Relaxed point defects in InAl2As3 (Cc)

Each is one defect in a periodic cell, named by the atoms that it adds and removes. Nearby atoms may have rearranged, and its site needn't be the most stable one. Unless it was free, the lattice is the bulk crystal's, which may come from another functional.

Na in place of one In atom (Al16As24In7Na, charge -2), relaxed in r2SCAN+rVV10:
48
Lattice="-5.8972 6.152 6.688 -5.8972 -6.152 6.688 8.29 6.152 6.6902" pbc="T T T"
As 0.088 1.163 2.59
In -1.13 -0.996 3.324
Al -1.136 3.065 3.371
As -4.584 -2.915 5.795
As -4.867 1.001 5.778
As -1.095 3.199 5.839
As 2.389 4.966 5.942
As -1.102 -1.139 5.952
As -4.653 5.028 5.987
In -2.39 1.048 6.627
Al 4.717 5.157 6.642
Al -5.849 -1.071 6.659
Al 1.192 2.997 6.717
Al -5.839 3.067 6.658
Al -2.374 5.105 6.691
As -6 -1.028 9.136
As -5.832 2.95 9.146
As 4.668 5.141 9.106
As -2.262 -3.223 9.158
As -2.329 1.145 9.239
As 1.294 2.921 9.179
As -2.442 5.152 9.165
As 1.248 7.286 9.279
In -3.523 -1.071 10.009
Al -7.06 1.016 10.037
Al -0.027 1.014 10.047
Al -3.538 3.122 10.028
In 0.035 5.07 10.033
Al 3.577 7.159 10.015
Al 3.615 3.145 10.079
Al -3.558 7.179 10.072
As -0.187 0.995 12.439
As -7.166 1 12.498
As -3.479 3.229 12.502
As -3.557 7.16 12.53
As 0.113 9.37 12.502
As 0.088 4.97 12.647
In -4.693 1.049 13.348
Na 2.316 1.113 13.301
Al -8.253 3.05 13.362
Al -1.175 2.982 13.352
Al -4.695 5.156 13.4
In -1.078 7.203 13.394
As -1.059 2.929 15.832
As -4.773 5.149 15.855
As -1.095 7.285 16
Al -5.864 3.122 16.726
In -2.287 5.055 16.791
